Relaxed surfaces of YCu2Si2 (I4/mmm)

Miller indices refer to the conventional cell with roughly a = 4.0 Å, c = 9.9 Å. A slab's termination, or an adsorbate's site, needn't be the most stable one. Unless it was free, the lattice is the bulk crystal's, which may come from another functional.

A (103) slab (12 Cu, 12 Si and 6 Y atoms), relaxed in r2SCAN:
30
Lattice="3.9625 0 0 -1.9813 7.7423 0 0 0 29.2656" pbc="T T F"
Cu 1.982 1.547 7.961
Si 0.001 6.929 7.968
Y 1.982 4.835 8.388
Si 0 2.591 8.473
Cu 0.001 0.167 8.797
Cu 0 6.286 10.289
Si 0 3.92 10.433
Y 1.982 1.658 10.817
Si 1.981 7.15 11.153
Cu 1.981 4.777 11.462
Cu 0.001 3.26 12.711
Si 0.001 0.905 12.992
Y 0 6.377 13.384
Si 1.982 4.088 13.725
Cu 1.982 1.718 13.989
Cu -0.001 0.215 15.277
Si 1.981 5.587 15.54
Y 0 3.298 15.881
Si 1.98 1.027 16.273
Cu -0.001 6.415 16.555
Cu 1.982 4.898 17.803
Si 1.982 2.525 18.112
Y -0.001 0.274 18.449
Si 0 5.755 18.833
Cu 0 3.389 18.977
Cu 1.98 1.765 20.469
Si 0 7.083 20.793
Y 1.981 4.84 20.877
Cu 0 0.386 21.304
Si -0.001 2.746 21.297

A (112) slab (12 Cu, 12 Si and 6 Y atoms), relaxed in r2SCAN:
30
Lattice="5.6039 0 0 0 5.6978 0 0 0 28.654" pbc="T T F"
Si 0 3.315 7.56
Y 2.802 4.313 8.288
Cu 1.309 1.569 8.358
Cu 4.294 1.569 8.358
Si 0 5.345 8.661
Si 2.802 1.943 10.075
Cu 1.374 0.126 10.63
Cu 4.23 0.126 10.63
Y 0 3.027 10.735
Si 2.802 4.01 11.232
Si 0 0.549 12.509
Y 2.802 1.567 13.102
Cu 1.404 4.428 13.118
Cu 4.2 4.428 13.118
Si 0 2.591 13.681
Si 2.802 4.858 14.973
Cu 1.398 3.02 15.536
Cu 4.206 3.02 15.536
Y 0 0.184 15.552
Si 2.802 1.202 16.145
Si 0 3.439 17.422
Y 2.802 4.422 17.919
Cu 1.428 1.625 18.024
Cu 4.176 1.625 18.024
Si 0 5.506 18.579
Si 2.802 2.103 19.993
Cu 1.493 0.181 20.296
Cu 4.111 0.181 20.296
Y 0 3.135 20.366
Si 2.802 4.133 21.094

A (101) slab (16 Cu, 16 Si and 8 Y atoms), relaxed in r2SCAN:
40
Lattice="3.9625 0 0 0 10.6845 0 0 0 30.0198" pbc="T T F"
Y 0 0.248 7.935
Cu 1.981 2.31 8.756
Si 1.981 8.953 8.833
Si 0 3.441 8.907
Cu 0 7.78 8.864
Si 0 5.627 9.789
Si 1.981 0.365 10.003
Cu 1.981 6.902 10.266
Cu 0 1.6 10.524
Y 1.981 3.888 11.331
Y 0 9.239 11.358
Cu 0 6.158 12.147
Cu 1.981 0.849 12.318
Si 1.981 7.368 12.652
Si 0 2.07 12.793
Si 0 4.257 13.609
Si 1.981 9.548 13.603
Cu 0 0.095 14.1
Cu 1.981 5.451 14.084
Y 0 7.709 14.952
Y 1.981 2.44 15.068
Cu 0 4.697 15.936
Cu 1.981 10.053 15.92
Si 0 0.601 16.416
Si 1.981 5.892 16.411
Si 1.981 8.079 17.226
Si 0 2.78 17.367
Cu 0 9.3 17.702
Cu 1.981 3.991 17.873
Y 1.981 0.91 18.662
Y 0 6.261 18.689
Cu 1.981 8.548 19.496
Cu 0 3.246 19.754
Si 0 9.784 20.017
Si 1.981 4.521 20.231
Si 1.981 6.707 21.113
Si 0 1.196 21.187
Cu 1.981 2.368 21.156
Cu 0 7.838 21.263
Y 1.981 9.9 22.085

A (102) slab (28 Cu, 28 Si and 14 Y atoms), relaxed in r2SCAN:
70
Lattice="7.9251 0 0 0 12.699 0 0 0 26.1367" pbc="T T F"
Y 1.974 5.124 7.93
Cu 1.978 1.928 8.021
Cu 5.941 1.891 7.986
Si 3.972 3.063 8.291
Si 7.909 3.067 8.299
Si 1.981 12.319 8.432
Si 5.938 12.266 8.402
Cu 3.976 0.724 9.095
Cu 7.905 0.723 9.073
Y 3.967 10.324 9.265
Y 7.917 10.328 9.266
Cu 3.971 7.046 9.449
Cu 7.909 7.043 9.468
Si 1.979 8.109 9.786
Si 4.01 4.775 9.887
Si 7.876 4.771 9.908
Si 5.939 8.153 9.889
Y 5.942 2.635 10.743
Cu 5.94 5.865 10.722
Y 1.981 2.651 10.795
Cu 1.983 5.811 10.762
Cu 1.987 12.158 10.83
Cu 5.937 12.192 10.797
Si 1.984 9.87 11.444
Si 0.003 0.483 11.518
Si 3.96 0.495 11.534
Si 5.939 9.91 11.484
Cu 3.983 4.599 12.261
Cu 7.907 4.581 12.3
Y 0.003 7.769 12.321
Y 3.959 7.754 12.316
Cu 0.012 10.915 12.291
Cu 3.949 10.926 12.309
Si 0 2.304 13.013
Si 3.963 2.332 13.025
Si 1.981 5.588 13.112
Si 5.944 5.617 13.123
Y 1.984 0.166 13.82
Y 5.941 0.152 13.816
Cu 5.962 3.34 13.836
Cu 1.995 9.694 13.828
Cu 5.932 9.705 13.846
Cu 1.961 3.322 13.876
Si 1.984 7.426 14.603
Si 5.941 7.438 14.619
Si 0.005 10.709 14.653
Si 3.96 10.75 14.693
Y 3.962 5.27 15.342
Cu 0.006 8.427 15.34
Cu 3.957 8.462 15.306
Cu 0.003 2.056 15.414
Cu 3.961 2.109 15.375
Y 0.002 5.285 15.393
Si 1.934 3.146 16.25
Si 5.993 3.149 16.229
Si 0.005 12.467 16.248
Si 3.965 12.51 16.35
Cu 1.973 0.875 16.688
Cu 5.959 0.878 16.669
Y 1.977 10.295 16.871
Y 5.952 10.292 16.871
Cu 1.968 7.196 17.042
Cu 5.963 7.198 17.064
Si 3.963 8.3 17.704
Si 0.005 8.353 17.735
Si 1.972 4.858 17.846
Si 5.959 4.853 17.838
Cu 3.966 5.993 18.116
Y 3.97 2.796 18.207
Cu 0.003 6.029 18.15
